Relaxed structures: Pnma CuSbS2(001) on Pm-3m SrZrO3(100)

3 cells of CuSbS2(001) on 4 of SrZrO3(100), with [100] along [011]; the film is strained by +3.6% and −3.1% in the plane and −0.8% along its normal. The learned potential PET-MAD placed the film on the substrate, for up to three pairs of terminations. DFT then relaxed up to 6 Å on each side of the interface, with the rest of the substrate held and the rest of the film rigid, and the same atoms of each slab alone.

The interface (24 Cu, 60 O, 48 S, 24 Sb, 20 Sr and 20 Zr atoms), relaxed in r2SCAN+rVV10:
196
Lattice="4.1398 4.1398 0 -8.2797 8.2797 0 0 0 60.48" pbc="T T F"
O 0.002 2.064 6.537
O -2.065 4.136 6.537
O 2.075 4.136 6.537
O -4.138 6.204 6.537
Zr -2.072 6.205 6.524
O 0.002 6.204 6.537
Zr 2.068 6.205 6.524
O -6.204 8.276 6.537
O -2.064 8.276 6.537
Zr -6.212 10.345 6.524
O -4.138 10.344 6.537
Zr -2.072 10.345 6.524
Sr -0.008 4.134 8.358
Sr 4.132 4.134 8.358
Sr -4.148 8.274 8.358
Sr -0.008 8.274 8.358
O -2.065 2.068 8.477
O -6.205 6.208 8.477
O -2.065 6.208 8.477
O -6.205 10.348 8.477
Zr -2.069 2.069 10.569
O 0.004 2.07 10.564
Zr 2.07 2.069 10.569
O -2.056 4.139 10.566
O 2.084 4.139 10.566
Zr -6.209 6.209 10.569
O -4.136 6.21 10.564
Zr -2.069 6.209 10.569
O 0.004 6.21 10.564
O -6.196 8.279 10.566
O -2.056 8.279 10.566
O -4.136 10.35 10.564
Sr 0 0 12.615
O -2.07 2.07 12.615
O 2.07 2.07 12.615
Sr -4.14 4.14 12.615
Sr 0 4.14 12.615
O -6.21 6.21 12.615
O -2.07 6.21 12.615
Sr -4.14 8.28 12.615
Zr -2.07 2.07 14.685
O 0 2.07 14.685
Zr 2.07 2.07 14.685
O -2.07 4.14 14.685
O 2.07 4.14 14.685
Zr -6.21 6.21 14.685
O -4.14 6.21 14.685
Zr -2.07 6.21 14.685
O 0 6.21 14.685
O -6.21 8.28 14.685
O -2.07 8.28 14.685
O -4.14 10.35 14.685
Sr 0 0 16.755
O -2.07 2.07 16.755
O 2.07 2.07 16.755
Sr -4.14 4.14 16.755
Sr 0 4.14 16.755
O -6.21 6.21 16.755
O -2.07 6.21 16.755
Sr -4.14 8.28 16.755
Zr -2.07 2.07 18.825
O 0 2.07 18.825
Zr 2.07 2.07 18.825
O -2.07 4.14 18.825
O 2.07 4.14 18.825
Zr -6.21 6.21 18.825
O -4.14 6.21 18.825
Zr -2.07 6.21 18.825
O 0 6.21 18.825
O -6.21 8.28 18.825
O -2.07 8.28 18.825
O -4.14 10.35 18.825
Sr -0.041 4.074 20.817
Sr -4.053 4.16 20.832
Sr -4.147 8.188 20.844
Sr -8.188 8.296 20.809
O 1.866 1.942 20.909
O -1.94 2.271 20.892
O -2.26 6.081 20.888
O -6.127 6.407 20.893
O 2.51 4.135 22.676
O -0.013 5.761 22.707
O -1.615 8.289 22.715
O -4.151 9.935 22.757
Zr 2.066 2.128 22.934
Zr 2.001 6.24 22.976
Zr -2.095 6.265 22.973
Zr -2.094 10.368 22.988
O -4.147 6.667 23.103
O 0.008 2.459 23.191
O -2.501 4.147 23.155
O -6.577 8.312 23.163
Sr 3.93 4.302 24.735
Sr -0.13 4.406 24.817
Sr -4.182 8.489 24.835
O 1.89 5.769 24.93
Sr -0.255 8.347 24.903
O -2.233 9.932 24.948
O -1.73 6.375 24.956
O -5.794 10.569 25.048
Cu 2.165 2.567 26.869
S -1.752 3.551 27.458
S -4.507 6.35 27.467
S -7.33 9.031 27.499
S -0.942 7.12 28.11
Cu -0.256 5.02 28.325
Cu -3.021 7.843 28.281
S 1.775 4.078 28.462
S -3.957 9.856 28.51
Sb -0.786 1.748 29.034
Sb -3.496 4.572 29.04
Sb -6.312 7.268 29.065
Sb -5.803 10.578 30.744
Sb -0.305 5.014 31.008
Sb -3.095 7.814 30.977
S 1.383 6.711 31.404
S -1.368 9.466 31.407
S -4.136 12.227 31.392
Cu -0.904 1.65 32.438
Cu -3.664 4.41 32.438
Cu -6.424 7.169 32.438
S 0.679 3.263 32.521
S -2.081 6.023 32.521
S -4.841 8.783 32.521
S 2.75 5.331 34.626
S -0.01 8.091 34.626
S -2.769 10.851 34.626
Cu 1.163 3.72 34.708
Cu -1.597 6.48 34.708
Cu -4.357 9.24 34.708
S -0.693 4.627 35.75
S -3.453 7.387 35.75
S -6.212 10.147 35.75
Sb -2.408 2.968 36.242
Sb -5.168 5.728 36.242
Sb -7.928 8.488 36.242
Sb 1.345 3.806 38.052
Sb -1.415 6.566 38.052
Sb -4.175 9.326 38.052
S -0.373 2.153 38.548
S -3.133 4.913 38.548
S -5.893 7.673 38.548
Cu -2.233 3.058 39.588
Cu -4.993 5.818 39.588
Cu -7.753 8.578 39.588
S 0.324 5.585 39.667
S -2.436 8.345 39.667
S -5.196 11.105 39.667
S -1.749 3.52 41.775
S -4.509 6.28 41.775
S -7.269 9.04 41.775
Cu -0.161 5.127 41.856
Cu -2.92 7.887 41.856
Cu -5.68 10.646 41.856
S 1.699 4.223 42.897
S -1.061 6.983 42.897
S -3.821 9.743 42.897
Sb -0.731 1.747 43.388
Sb -3.491 4.507 43.388
Sb -6.251 7.267 43.388
Sb -0.339 5.043 45.2
Sb -3.099 7.803 45.2
Sb -5.859 10.562 45.2
S 1.381 6.697 45.691
S -1.379 9.457 45.691
S -4.139 12.216 45.691
Cu -0.904 1.65 46.732
Cu -3.664 4.41 46.732
Cu -6.424 7.169 46.732
S 0.679 3.263 46.814
S -2.081 6.023 46.814
S -4.841 8.783 46.814
S 2.75 5.331 48.919
S -0.01 8.091 48.919
S -2.769 10.851 48.919
Cu 1.163 3.72 49.001
Cu -1.597 6.48 49.001
Cu -4.357 9.24 49.001
S -0.672 4.65 50.019
S -3.432 7.41 50.019
S -6.192 10.17 50.019
Sb -2.362 2.981 50.485
Sb -5.122 5.741 50.485
Sb -7.882 8.501 50.485
Sb 1.386 3.947 52.467
Sb -1.373 6.707 52.467
Sb -4.133 9.466 52.467
S -0.286 2.275 53.011
S -3.046 5.035 53.011
S -5.806 7.794 53.011
Cu -2.317 3.003 53.398
Cu -5.077 5.763 53.398
Cu -7.837 8.523 53.398
S 0.331 5.655 54.074
S -2.429 8.415 54.074
S -5.189 11.175 54.074

The strained slab of Pnma CuSbS2(001) alone (24 Cu, 48 S and 24 Sb atoms), relaxed in r2SCAN+rVV10:
96
Lattice="4.1398 4.1398 0 -8.2797 8.2797 0 0 0 40.32" pbc="T T F"
S -1.856 3.551 6.785
S -4.615 6.31 6.786
S -7.375 9.071 6.786
Cu -0.358 5.047 7.459
Cu -3.117 7.806 7.46
Cu -5.878 10.567 7.463
S 1.666 4.312 7.867
S -1.094 7.071 7.869
S -3.853 9.832 7.864
Sb -0.797 1.85 8.39
Sb -3.556 4.61 8.39
Sb -6.317 7.37 8.389
Sb -0.369 5.057 10.379
Sb -3.129 7.817 10.38
Sb -5.889 10.577 10.38
S 1.325 6.727 10.826
S -1.435 9.487 10.825
S -4.195 12.247 10.825
Cu -0.984 1.652 11.88
Cu -3.744 4.412 11.88
Cu -6.504 7.171 11.88
S 0.599 3.265 11.962
S -2.161 6.025 11.962
S -4.921 8.785 11.962
Cu 1.083 3.722 14.149
S 2.67 5.333 14.067
Cu -1.677 6.482 14.149
S -0.089 8.093 14.067
Cu -4.436 9.242 14.149
S -2.849 10.853 14.067
S -0.772 4.629 15.191
S -3.532 7.389 15.191
S -6.292 10.149 15.191
Sb -2.488 2.97 15.683
Sb -5.247 5.73 15.683
Sb -8.007 8.49 15.683
Sb 1.265 3.808 17.494
Sb -1.494 6.568 17.494
Sb -4.254 9.328 17.494
S -0.453 2.155 17.989
S -3.213 4.915 17.989
S -5.973 7.675 17.989
Cu -2.313 3.06 19.029
Cu -5.073 5.819 19.029
Cu -7.833 8.579 19.029
S 0.244 5.587 19.108
S -2.516 8.347 19.108
S -5.276 11.107 19.108
S -1.829 3.522 21.216
S -4.588 6.282 21.216
S -7.348 9.042 21.216
Cu -0.24 5.129 21.297
Cu -3 7.888 21.297
Cu -5.76 10.648 21.297
S 1.619 4.225 22.338
S -1.141 6.985 22.338
S -3.901 9.745 22.338
Sb -0.811 1.749 22.829
Sb -3.571 4.509 22.829
Sb -6.331 7.269 22.829
Sb -0.419 5.045 24.641
Sb -3.179 7.804 24.641
Sb -5.939 10.564 24.641
S 1.301 6.698 25.132
S -1.459 9.458 25.132
S -4.219 12.218 25.132
Cu -0.984 1.652 26.173
Cu -3.744 4.412 26.173
Cu -6.504 7.171 26.173
S 0.599 3.265 26.255
S -2.161 6.025 26.255
S -4.921 8.785 26.255
Cu 1.083 3.722 28.442
S 2.67 5.333 28.36
Cu -1.677 6.482 28.442
S -0.089 8.093 28.36
Cu -4.436 9.242 28.442
S -2.849 10.853 28.36
S -0.752 4.652 29.46
S -3.512 7.412 29.46
S -6.272 10.172 29.46
Sb -2.442 2.983 29.926
Sb -5.202 5.743 29.926
Sb -7.962 8.503 29.926
Sb 1.307 3.949 31.908
Sb -1.453 6.708 31.908
Sb -4.213 9.468 31.908
S -0.366 2.276 32.453
S -3.126 5.036 32.453
S -5.886 7.796 32.453
Cu -2.397 3.005 32.839
Cu -5.157 5.765 32.839
Cu -7.917 8.525 32.839
S 0.251 5.657 33.515
S -2.509 8.417 33.515
S -5.269 11.177 33.515

The interface (24 Cu, 60 O, 48 S, 24 Sb, 20 Sr and 20 Zr atoms), relaxed in r2SCAN+rVV10:
196
Lattice="4.1398 4.1398 0 -8.2797 8.2797 0 0 0 61.44" pbc="T T F"
O 2.052 2.053 6.926
O -2.088 6.193 6.926
O 2.052 6.193 6.926
O -2.088 10.333 6.926
Sr 0.012 0.011 7.237
Sr -4.128 4.151 7.237
Sr 0.012 4.151 7.237
Sr -4.128 8.29 7.237
O -0.002 2.063 9.008
Zr 2.069 2.069 8.951
O -2.073 4.137 9.008
O 2.067 4.137 9.008
O -4.142 6.203 9.008
Zr -2.071 6.209 8.951
O -0.002 6.203 9.008
Zr 2.069 6.209 8.951
O -6.213 8.277 9.008
O -2.073 8.277 9.008
O -4.142 10.342 9.008
Zr -2.071 10.349 8.951
O 2.069 2.069 11.083
Sr 0 4.137 11.143
O -2.07 6.209 11.083
O 2.069 6.209 11.083
Sr -4.14 8.277 11.143
Sr 0 8.277 11.143
O -2.07 10.348 11.083
Sr -4.14 12.417 11.143
Zr -2.07 2.07 13.139
O 0 2.07 13.139
Zr 2.07 2.07 13.139
O -2.07 4.14 13.139
O 2.07 4.14 13.139
Zr -6.21 6.21 13.139
O -4.14 6.21 13.139
Zr -2.07 6.21 13.139
O 0 6.21 13.139
O -6.21 8.28 13.139
O -2.07 8.28 13.139
O -4.14 10.35 13.139
Sr 0 0 15.209
O -2.07 2.07 15.209
O 2.07 2.07 15.209
Sr -4.14 4.14 15.209
Sr 0 4.14 15.209
O -6.21 6.21 15.209
O -2.07 6.21 15.209
Sr -4.14 8.28 15.209
Zr -2.07 2.07 17.278
O 0 2.07 17.278
Zr 2.07 2.07 17.278
O -2.07 4.14 17.278
O 2.07 4.14 17.278
Zr -6.21 6.21 17.278
O -4.14 6.21 17.278
Zr -2.07 6.21 17.278
O 0 6.21 17.278
O -6.21 8.28 17.278
O -2.07 8.28 17.278
O -4.14 10.35 17.278
Sr 0 0 19.348
O -2.07 2.07 19.348
O 2.07 2.07 19.348
Sr -4.14 4.14 19.348
Sr 0 4.14 19.348
O -6.21 6.21 19.348
O -2.07 6.21 19.348
Sr -4.14 8.28 19.348
O -0.005 5.749 21.262
O -1.593 8.277 21.265
O -4.131 9.924 21.333
Zr 2.071 2.077 21.413
O 2.49 4.152 21.389
Zr -2.033 6.24 21.413
Zr 2.043 6.218 21.386
Zr -2.064 10.326 21.388
O -0.018 2.47 21.474
O -2.478 4.165 21.463
O -4.12 6.626 21.512
O -6.596 8.254 21.481
O 1.665 6.199 23.442
O -6.079 10.411 23.439
Sr 4.098 4.103 23.522
Sr -4.156 4.173 23.465
Sr 0.061 4.16 23.465
O -1.736 6.463 23.529
Sr -4.216 8.397 23.473
O -2.142 9.955 23.453
O 0 2.041 25.061
O -6.23 8.287 25.116
O -1.961 4.191 25.193
O 2.036 4.153 25.216
O -4.094 6.311 25.154
O -4.142 10.37 25.29
Zr -1.995 2.08 25.364
Zr -6.218 6.293 25.385
Zr 2.064 2.095 25.477
Zr -2.135 6.155 25.51
O 0.09 6.461 25.954
O -1.81 8.361 25.96
Sb -0.382 7.869 27.467
S 0.764 3.292 28.237
Sb 2.361 5.077 28.232
S -2.03 6.189 28.257
S -4.903 8.949 28.302
Sb -3.145 10.558 28.263
Cu -1.115 4.293 29.257
Cu -3.91 7.084 29.291
Cu -6.645 9.855 29.468
S 1.446 6.831 29.571
S -1.382 9.656 29.598
S -8.227 8.279 29.677
S -0.695 4.737 31.583
S -3.456 7.496 31.596
S -6.203 10.274 31.648
Cu 0.886 6.35 31.718
Cu -1.873 9.102 31.738
Cu -4.623 11.875 31.793
S 2.759 5.459 32.752
S 0 8.219 32.752
S -2.76 10.978 32.752
Sb 0.33 2.982 33.243
Sb -2.43 5.742 33.243
Sb -5.19 8.502 33.243
Sb 3.481 3.518 35.056
Sb 0.721 6.278 35.056
Sb -2.039 9.038 35.056
S -1.699 3.792 35.546
S -4.458 6.552 35.546
S -7.218 9.312 35.546
Cu 0.156 2.885 36.587
Cu -2.604 5.645 36.587
Cu -5.364 8.405 36.587
S 1.739 4.498 36.669
S -1.021 7.258 36.669
S -3.78 10.018 36.669
S -0.329 2.426 38.774
S -3.089 5.186 38.774
S -5.849 7.946 38.774
Cu 2.224 4.955 38.856
Cu -0.536 7.715 38.856
Cu -3.296 10.475 38.856
S 0.368 5.862 39.899
S -2.392 8.622 39.899
S -5.152 11.382 39.899
Sb 1.413 1.443 40.39
Sb -1.347 4.203 40.39
Sb -4.107 6.963 40.39
Sb 2.406 5.042 42.201
Sb -0.354 7.801 42.201
Sb -3.114 10.561 42.201
S 0.687 3.388 42.697
S -2.073 6.148 42.697
S -4.833 8.908 42.697
Cu -1.172 4.293 43.737
Cu -3.932 7.053 43.737
Cu -6.692 9.813 43.737
S 1.385 6.82 43.816
S -1.375 9.58 43.816
S -4.135 12.34 43.816
S -0.688 4.755 45.923
S -3.448 7.515 45.923
S -6.208 10.275 45.923
Cu 0.9 6.362 46.005
Cu -1.86 9.122 46.005
Cu -4.62 11.882 46.005
S 2.759 5.459 47.046
S 0 8.219 47.046
S -2.76 10.978 47.046
Sb 0.33 2.982 47.537
Sb -2.43 5.742 47.537
Sb -5.19 8.502 47.537
Sb 3.481 3.518 49.349
Sb 0.721 6.278 49.349
Sb -2.039 9.038 49.349
S -1.699 3.792 49.84
S -4.458 6.552 49.84
S -7.218 9.312 49.84
Cu 0.156 2.884 50.847
Cu -2.604 5.644 50.847
Cu -5.364 8.404 50.847
S 1.737 4.507 50.946
S -1.023 7.267 50.946
S -3.783 10.027 50.946
S -0.339 2.399 53.02
S -3.099 5.158 53.02
S -5.859 7.918 53.02
Cu 2.205 4.95 53.144
Cu -0.555 7.71 53.144
Cu -3.315 10.47 53.144
S 0.383 5.89 54.154
S -2.377 8.65 54.154
S -5.136 11.41 54.154
Sb -1.254 4.242 54.557
Sb -4.014 7.002 54.557
Sb -6.774 9.762 54.557

The strained slab of Pnma CuSbS2(001) alone (24 Cu, 48 S and 24 Sb atoms), relaxed in r2SCAN+rVV10:
96
Lattice="4.1398 4.1398 0 -8.2797 8.2797 0 0 0 40.32" pbc="T T F"
Sb 2.33 5.031 6.878
Sb -0.43 7.792 6.878
Sb -3.189 10.552 6.877
S 0.694 3.393 7.32
S -2.066 6.153 7.32
S -4.826 8.913 7.319
Cu -1.12 4.341 8.309
Cu -3.88 7.101 8.309
Cu -6.64 9.86 8.309
S -2.712 2.749 8.397
S -5.472 5.509 8.397
S -8.232 8.269 8.397
S -0.664 4.77 10.499
S -3.424 7.53 10.499
S -6.184 10.29 10.499
Cu 0.926 6.386 10.562
Cu -1.834 9.146 10.562
Cu -4.593 11.906 10.562
S 2.781 5.48 11.618
S 0.021 8.24 11.618
S -2.739 11 11.618
Sb 0.351 3.004 12.108
Sb -2.409 5.764 12.108
Sb -5.169 8.524 12.108
Sb 3.502 3.54 13.921
Sb 0.742 6.299 13.921
Sb -2.018 9.059 13.921
S -1.677 3.814 14.411
S -4.437 6.573 14.411
S -7.197 9.333 14.411
Cu 0.178 2.906 15.452
S 1.761 4.52 15.534
Cu -2.582 5.666 15.452
S -0.999 7.28 15.534
Cu -5.342 8.426 15.452
S -3.759 10.04 15.534
S -0.308 2.448 17.64
S -3.068 5.208 17.64
S -5.827 7.968 17.64
Cu 2.245 4.977 17.722
Cu -0.515 7.737 17.722
Cu -3.275 10.497 17.722
S 0.389 5.884 18.764
S -2.371 8.644 18.764
S -5.131 11.403 18.764
Sb 1.434 1.465 19.256
Sb -1.326 4.225 19.256
Sb -4.086 6.985 19.256
Sb 2.427 5.063 21.066
Sb -0.333 7.823 21.066
Sb -3.093 10.583 21.066
S 0.708 3.41 21.562
S -2.051 6.17 21.562
S -4.811 8.93 21.562
Cu -1.151 4.314 22.602
Cu -3.911 7.074 22.602
Cu -6.671 9.834 22.602
S 1.406 6.842 22.681
S -1.354 9.602 22.681
S -4.114 12.361 22.681
S -0.667 4.777 24.789
S -3.427 7.537 24.789
S -6.187 10.297 24.789
Cu 0.921 6.384 24.87
Cu -1.839 9.143 24.87
Cu -4.598 11.903 24.87
S 2.781 5.48 25.911
S 0.021 8.24 25.911
S -2.739 11 25.911
Sb 0.351 3.004 26.402
Sb -2.409 5.764 26.402
Sb -5.169 8.524 26.402
Sb 3.502 3.54 28.214
Sb 0.742 6.299 28.214
Sb -2.018 9.059 28.214
S -1.677 3.814 28.705
S -4.437 6.573 28.705
S -7.197 9.333 28.705
Cu 0.177 2.906 29.712
Cu -2.583 5.666 29.712
Cu -5.343 8.425 29.712
S 1.758 4.528 29.811
S -1.002 7.288 29.811
S -3.762 10.048 29.811
S -0.318 2.42 31.885
S -3.078 5.18 31.885
S -5.838 7.94 31.885
Cu 2.226 4.972 32.009
Cu -0.534 7.732 32.009
Cu -3.294 10.492 32.009
S 0.404 5.912 33.019
S -2.355 8.672 33.019
S -5.115 11.432 33.019
Sb -1.233 4.264 33.422
Sb -3.993 7.024 33.422
Sb -6.752 9.784 33.422
